Relaxed structures from a DFT study of an adlayer of atomic B on Ir(111)

They can include metastable forms and reference structures, such as a clean host or a free molecule. Learned potentials proposed many of the starting structures, and made any amorphous part.

A slab (B24Ir96), relaxed in rev-vdW-DF2 with the first 64 atoms held:
120
Lattice="10.9144 0 0 -5.4572 9.4522 0 0 0 27.5" pbc="T T F"
Ir 1.364 0.788 6
Ir 4.093 0.788 6
Ir 6.822 0.788 6
Ir 9.55 0.788 6
Ir 0 3.151 6
Ir 2.729 3.151 6
Ir 5.457 3.151 6
Ir 8.186 3.151 6
Ir -1.364 5.514 6
Ir 1.364 5.514 6
Ir 4.093 5.514 6
Ir 6.822 5.514 6
Ir -2.729 7.877 6
Ir 0 7.877 6
Ir 2.729 7.877 6
Ir 5.457 7.877 6
Ir 0 0 8.228
Ir 2.729 0 8.228
Ir 5.457 0 8.228
Ir 8.186 0 8.228
Ir -1.364 2.363 8.228
Ir 1.364 2.363 8.228
Ir 4.093 2.363 8.228
Ir 6.822 2.363 8.228
Ir -2.729 4.726 8.228
Ir 0 4.726 8.228
Ir 2.729 4.726 8.228
Ir 5.457 4.726 8.228
Ir -4.093 7.089 8.228
Ir -1.364 7.089 8.228
Ir 1.364 7.089 8.228
Ir 4.093 7.089 8.228
Ir 0 1.575 10.456
Ir 2.729 1.575 10.456
Ir 5.457 1.575 10.456
Ir 8.186 1.575 10.456
Ir -1.364 3.938 10.456
Ir 1.364 3.938 10.456
Ir 4.093 3.938 10.456
Ir 6.822 3.938 10.456
Ir -2.729 6.301 10.456
Ir 0 6.301 10.456
Ir 2.729 6.301 10.456
Ir 5.457 6.301 10.456
Ir -4.093 8.665 10.456
Ir -1.364 8.665 10.456
Ir 1.364 8.665 10.456
Ir 4.093 8.665 10.456
Ir 1.364 0.788 12.684
Ir 4.093 0.788 12.684
Ir 6.822 0.788 12.684
Ir 9.55 0.788 12.684
Ir 0 3.151 12.684
Ir 2.729 3.151 12.684
Ir 5.457 3.151 12.684
Ir 8.186 3.151 12.684
Ir -1.364 5.514 12.684
Ir 1.364 5.514 12.684
Ir 4.093 5.514 12.684
Ir 6.822 5.514 12.684
Ir -2.729 7.877 12.684
Ir 0 7.877 12.684
Ir 2.729 7.877 12.684
Ir 5.457 7.877 12.684
Ir 2.743 0.011 14.948
Ir 5.447 0.018 14.886
Ir 8.173 0.011 14.874
Ir 1.382 2.368 14.902
Ir 4.104 2.353 14.879
Ir 6.829 2.37 14.918
Ir 9.543 2.369 14.881
Ir 0.011 4.727 14.919
Ir 2.745 4.723 14.886
Ir 5.466 4.735 14.893
Ir 8.182 4.723 14.905
Ir -4.096 7.096 14.908
Ir -1.366 7.093 14.907
Ir 1.364 7.076 14.873
Ir 4.103 7.095 14.912
Ir 5.457 9.447 14.87
Ir -0.028 1.549 17.029
Ir 1.299 8.63 17.042
Ir 4.083 3.922 17.066
Ir -2.767 6.265 17.122
Ir -4.112 8.695 17.14
Ir -1.334 3.886 17.201
Ir 2.782 6.264 17.158
Ir 4.053 8.684 17.201
Ir 5.453 1.571 17.254
Ir 1.39 3.882 17.319
Ir 6.845 3.953 17.305
Ir 0.082 6.228 17.253
Ir -1.389 8.569 17.347
Ir 2.689 1.533 17.384
Ir 8.126 1.589 17.355
Ir 5.46 6.396 17.373
B 5.356 4.792 18.59
B -1.42 6.879 18.598
B 2.556 9.375 18.556
B 1.155 2.265 18.679
B 4.132 0.659 18.794
B 5.432 9.359 18.831
B 4.092 2.323 18.883
B 2.601 4.841 18.889
B 0.015 9.103 18.918
B 9.234 2.441 19
B 8.516 4.12 19.026
B -0.804 5.126 19.036
B 1.674 6.557 18.958
B 6.275 7.815 19.044
B 7.377 2.792 19.09
B 0.834 5.053 19.094
B 4.617 7.645 19.066
B 2.999 7.726 19.121
B 5.711 3.125 19.155
B -0.225 1.55 19.308
B 4.082 3.959 19.317
B -3.396 6.838 19.297
B 1.424 8.32 19.305
B -2.271 5.767 19.55

A slab (B24Ir96), relaxed in rev-vdW-DF2 with the first 64 atoms held:
120
Lattice="10.9144 0 0 -5.4572 9.4522 0 0 0 27.5" pbc="T T F"
Ir 1.364 0.788 6
Ir 4.093 0.788 6
Ir 6.822 0.788 6
Ir 9.55 0.788 6
Ir 0 3.151 6
Ir 2.729 3.151 6
Ir 5.457 3.151 6
Ir 8.186 3.151 6
Ir -1.364 5.514 6
Ir 1.364 5.514 6
Ir 4.093 5.514 6
Ir 6.822 5.514 6
Ir -2.729 7.877 6
Ir 0 7.877 6
Ir 2.729 7.877 6
Ir 5.457 7.877 6
Ir 0 0 8.228
Ir 2.729 0 8.228
Ir 5.457 0 8.228
Ir 8.186 0 8.228
Ir -1.364 2.363 8.228
Ir 1.364 2.363 8.228
Ir 4.093 2.363 8.228
Ir 6.822 2.363 8.228
Ir -2.729 4.726 8.228
Ir 0 4.726 8.228
Ir 2.729 4.726 8.228
Ir 5.457 4.726 8.228
Ir -4.093 7.089 8.228
Ir -1.364 7.089 8.228
Ir 1.364 7.089 8.228
Ir 4.093 7.089 8.228
Ir 0 1.575 10.456
Ir 2.729 1.575 10.456
Ir 5.457 1.575 10.456
Ir 8.186 1.575 10.456
Ir -1.364 3.938 10.456
Ir 1.364 3.938 10.456
Ir 4.093 3.938 10.456
Ir 6.822 3.938 10.456
Ir -2.729 6.301 10.456
Ir 0 6.301 10.456
Ir 2.729 6.301 10.456
Ir 5.457 6.301 10.456
Ir -4.093 8.665 10.456
Ir -1.364 8.665 10.456
Ir 1.364 8.665 10.456
Ir 4.093 8.665 10.456
Ir 1.364 0.788 12.684
Ir 4.093 0.788 12.684
Ir 6.822 0.788 12.684
Ir 9.55 0.788 12.684
Ir 0 3.151 12.684
Ir 2.729 3.151 12.684
Ir 5.457 3.151 12.684
Ir 8.186 3.151 12.684
Ir -1.364 5.514 12.684
Ir 1.364 5.514 12.684
Ir 4.093 5.514 12.684
Ir 6.822 5.514 12.684
Ir -2.729 7.877 12.684
Ir 0 7.877 12.684
Ir 2.729 7.877 12.684
Ir 5.457 7.877 12.684
Ir 2.749 0.005 14.909
Ir 8.173 0.002 14.902
Ir 4.105 2.348 14.861
Ir 1.376 2.37 14.887
Ir 6.837 2.374 14.943
Ir 9.545 2.357 14.893
Ir 0.003 4.732 14.898
Ir 2.723 4.739 14.856
Ir 5.469 4.728 14.85
Ir 8.173 4.714 14.878
Ir -4.091 7.084 14.887
Ir -1.348 7.098 14.949
Ir 1.347 7.088 14.943
Ir 4.105 7.097 14.918
Ir -5.446 9.445 14.879
Ir 0.007 9.444 14.938
Ir 4.088 3.95 16.991
Ir 0.043 1.563 17.055
Ir 2.749 1.6 17.124
Ir -1.294 3.856 17.137
Ir -2.714 6.316 17.076
Ir -4.081 8.631 17.103
Ir 8.184 1.545 17.186
Ir 1.415 3.885 17.227
Ir 2.762 6.277 17.199
Ir 5.472 6.33 17.211
Ir 4.113 8.623 17.243
Ir 5.469 1.545 17.274
Ir 1.294 8.646 17.254
Ir 6.874 3.932 17.379
Ir -0.004 6.268 17.549
Ir -1.435 8.696 17.523
B -2.544 4.787 18.527
B 5.325 4.858 18.611
B 5.431 3.181 18.707
B 9.482 0.94 18.769
B 2.696 9.305 18.754
B 4.073 2.147 18.878
B 0.038 3.27 18.861
B 2.619 4.776 18.867
B 5.477 9.398 18.936
B -0.872 4.837 19.026
B -1.777 6.336 19.016
B 5.04 7.445 19.05
B 3.359 7.474 19.037
B -2.808 7.619 19.006
B 4.776 0.503 19.132
B 3.083 0.748 19.077
B 0.863 4.894 19.06
B 1.747 6.408 19.061
B 0.085 1.632 19.313
B 4.021 3.908 19.266
B 1.477 0.567 19.443
B -4.322 8.233 19.354
B 0.594 9.01 19.375
B 1.855 8.062 19.584

A slab (B24Ir96), relaxed in rev-vdW-DF2 with the first 64 atoms held:
120
Lattice="10.9144 0 0 -5.4572 9.4522 0 0 0 27.5" pbc="T T F"
Ir 1.364 0.788 6
Ir 4.093 0.788 6
Ir 6.822 0.788 6
Ir 9.55 0.788 6
Ir 0 3.151 6
Ir 2.729 3.151 6
Ir 5.457 3.151 6
Ir 8.186 3.151 6
Ir -1.364 5.514 6
Ir 1.364 5.514 6
Ir 4.093 5.514 6
Ir 6.822 5.514 6
Ir -2.729 7.877 6
Ir 0 7.877 6
Ir 2.729 7.877 6
Ir 5.457 7.877 6
Ir 0 0 8.228
Ir 2.729 0 8.228
Ir 5.457 0 8.228
Ir 8.186 0 8.228
Ir -1.364 2.363 8.228
Ir 1.364 2.363 8.228
Ir 4.093 2.363 8.228
Ir 6.822 2.363 8.228
Ir -2.729 4.726 8.228
Ir 0 4.726 8.228
Ir 2.729 4.726 8.228
Ir 5.457 4.726 8.228
Ir -4.093 7.089 8.228
Ir -1.364 7.089 8.228
Ir 1.364 7.089 8.228
Ir 4.093 7.089 8.228
Ir 0 1.575 10.456
Ir 2.729 1.575 10.456
Ir 5.457 1.575 10.456
Ir 8.186 1.575 10.456
Ir -1.364 3.938 10.456
Ir 1.364 3.938 10.456
Ir 4.093 3.938 10.456
Ir 6.822 3.938 10.456
Ir -2.729 6.301 10.456
Ir 0 6.301 10.456
Ir 2.729 6.301 10.456
Ir 5.457 6.301 10.456
Ir -4.093 8.665 10.456
Ir -1.364 8.665 10.456
Ir 1.364 8.665 10.456
Ir 4.093 8.665 10.456
Ir 1.364 0.788 12.684
Ir 4.093 0.788 12.684
Ir 6.822 0.788 12.684
Ir 9.55 0.788 12.684
Ir 0 3.151 12.684
Ir 2.729 3.151 12.684
Ir 5.457 3.151 12.684
Ir 8.186 3.151 12.684
Ir -1.364 5.514 12.684
Ir 1.364 5.514 12.684
Ir 4.093 5.514 12.684
Ir 6.822 5.514 12.684
Ir -2.729 7.877 12.684
Ir 0 7.877 12.684
Ir 2.729 7.877 12.684
Ir 5.457 7.877 12.684
Ir 2.743 0.015 14.914
Ir 1.386 2.38 14.876
Ir 4.105 2.358 14.91
Ir 6.841 2.37 14.938
Ir 9.548 2.361 14.857
Ir 0.003 4.728 14.887
Ir 2.732 4.723 14.944
Ir 5.455 4.732 14.94
Ir 8.183 4.717 14.86
Ir -1.361 7.097 14.899
Ir 1.357 7.071 14.901
Ir 4.101 7.084 14.947
Ir 6.793 7.095 14.877
Ir -0.006 9.443 14.856
Ir 5.453 9.436 14.873
Ir 2.723 9.45 14.876
Ir 0.081 1.532 17.004
Ir -2.754 6.341 17.005
Ir 1.294 8.611 17.063
Ir 5.513 1.501 17.22
Ir 8.189 1.548 17.234
Ir -1.327 3.871 17.156
Ir 4.131 3.918 17.222
Ir -4.08 8.697 17.151
Ir 4.092 8.667 17.242
Ir 2.761 1.594 17.277
Ir 1.406 3.962 17.339
Ir 6.86 3.96 17.308
Ir 2.771 6.287 17.29
Ir -0.078 6.299 17.393
Ir -1.414 8.649 17.368
Ir 5.463 6.374 17.527
B 9.641 2.178 18.535
B -2.631 4.876 18.491
B 2.582 9.45 18.554
B 5.734 2.916 18.673
B 4.159 0.81 18.832
B 5.408 4.745 18.769
B 0.117 9.319 18.837
B -5.383 9.444 18.786
B -0.004 3.354 18.909
B -1.826 6.494 18.916
B 1.49 6.74 18.942
B -2.914 7.697 18.887
B 1.714 2.501 18.995
B -1.035 4.973 19.056
B 2.261 5.139 19.067
B 0.597 5.165 19.084
B 3.049 7.8 19.135
B -4.547 7.88 19.097
B 4.701 7.712 19.157
B 0.193 1.644 19.263
B 1.449 8.438 19.346
B 3.437 2.214 19.372
B 4.596 3.565 19.619
B 2.986 3.799 19.628

A slab (B24Ir96), relaxed in rev-vdW-DF2 with the first 64 atoms held:
120
Lattice="10.9144 0 0 -5.4572 9.4522 0 0 0 27.5" pbc="T T F"
Ir 1.364 0.788 6
Ir 4.093 0.788 6
Ir 6.822 0.788 6
Ir 9.55 0.788 6
Ir 0 3.151 6
Ir 2.729 3.151 6
Ir 5.457 3.151 6
Ir 8.186 3.151 6
Ir -1.364 5.514 6
Ir 1.364 5.514 6
Ir 4.093 5.514 6
Ir 6.822 5.514 6
Ir -2.729 7.877 6
Ir 0 7.877 6
Ir 2.729 7.877 6
Ir 5.457 7.877 6
Ir 0 0 8.228
Ir 2.729 0 8.228
Ir 5.457 0 8.228
Ir 8.186 0 8.228
Ir -1.364 2.363 8.228
Ir 1.364 2.363 8.228
Ir 4.093 2.363 8.228
Ir 6.822 2.363 8.228
Ir -2.729 4.726 8.228
Ir 0 4.726 8.228
Ir 2.729 4.726 8.228
Ir 5.457 4.726 8.228
Ir -4.093 7.089 8.228
Ir -1.364 7.089 8.228
Ir 1.364 7.089 8.228
Ir 4.093 7.089 8.228
Ir 0 1.575 10.456
Ir 2.729 1.575 10.456
Ir 5.457 1.575 10.456
Ir 8.186 1.575 10.456
Ir -1.364 3.938 10.456
Ir 1.364 3.938 10.456
Ir 4.093 3.938 10.456
Ir 6.822 3.938 10.456
Ir -2.729 6.301 10.456
Ir 0 6.301 10.456
Ir 2.729 6.301 10.456
Ir 5.457 6.301 10.456
Ir -4.093 8.665 10.456
Ir -1.364 8.665 10.456
Ir 1.364 8.665 10.456
Ir 4.093 8.665 10.456
Ir 1.364 0.788 12.684
Ir 4.093 0.788 12.684
Ir 6.822 0.788 12.684
Ir 9.55 0.788 12.684
Ir 0 3.151 12.684
Ir 2.729 3.151 12.684
Ir 5.457 3.151 12.684
Ir 8.186 3.151 12.684
Ir -1.364 5.514 12.684
Ir 1.364 5.514 12.684
Ir 4.093 5.514 12.684
Ir 6.822 5.514 12.684
Ir -2.729 7.877 12.684
Ir 0 7.877 12.684
Ir 2.729 7.877 12.684
Ir 5.457 7.877 12.684
Ir 1.377 2.367 14.875
Ir 4.104 2.356 14.857
Ir 6.829 2.376 14.936
Ir 9.535 2.357 14.878
Ir 0.003 4.731 14.893
Ir 2.727 4.737 14.857
Ir 5.47 4.745 14.874
Ir 8.171 4.716 14.88
Ir -4.085 7.083 14.899
Ir 1.347 7.084 14.944
Ir 4.104 7.098 14.926
Ir 0.005 9.444 14.93
Ir 2.71 9.449 14.901
Ir 5.455 9.443 14.859
Ir -2.704 9.45 14.902
Ir -1.347 7.094 14.955
Ir 0.005 1.583 17.022
Ir 4.093 3.954 16.997
Ir -1.307 3.851 17.119
Ir -2.687 6.325 17.091
Ir -4.086 8.725 17.129
Ir 8.175 1.536 17.163
Ir 2.733 1.609 17.158
Ir 1.41 3.881 17.209
Ir 2.762 6.261 17.207
Ir 1.288 8.641 17.245
Ir 5.457 1.537 17.255
Ir 4.091 8.611 17.253
Ir 6.874 3.922 17.382
Ir 5.521 6.355 17.353
Ir -1.431 8.668 17.522
Ir 0.006 6.242 17.564
B -2.538 4.763 18.526
B 5.325 4.797 18.634
B 5.428 3.134 18.7
B 9.446 0.875 18.77
B 0.046 3.199 18.84
B 2.648 9.277 18.777
B 1.507 0.756 18.94
B 4.061 2.11 18.892
B 2.621 4.744 18.862
B 5.498 9.261 18.862
B -0.861 4.753 19.029
B -4.396 7.704 19.024
B 4.783 0.512 19.129
B 3.114 0.629 19.062
B 0.866 4.83 19.063
B -1.699 6.259 19.07
B 1.715 6.36 19.067
B 3.243 7.447 19.062
B -2.756 7.48 19.084
B 4.869 7.485 19.118
B 0.004 1.533 19.269
B 4.014 3.86 19.27
B 0.56 8.993 19.359
B 1.78 8.028 19.596
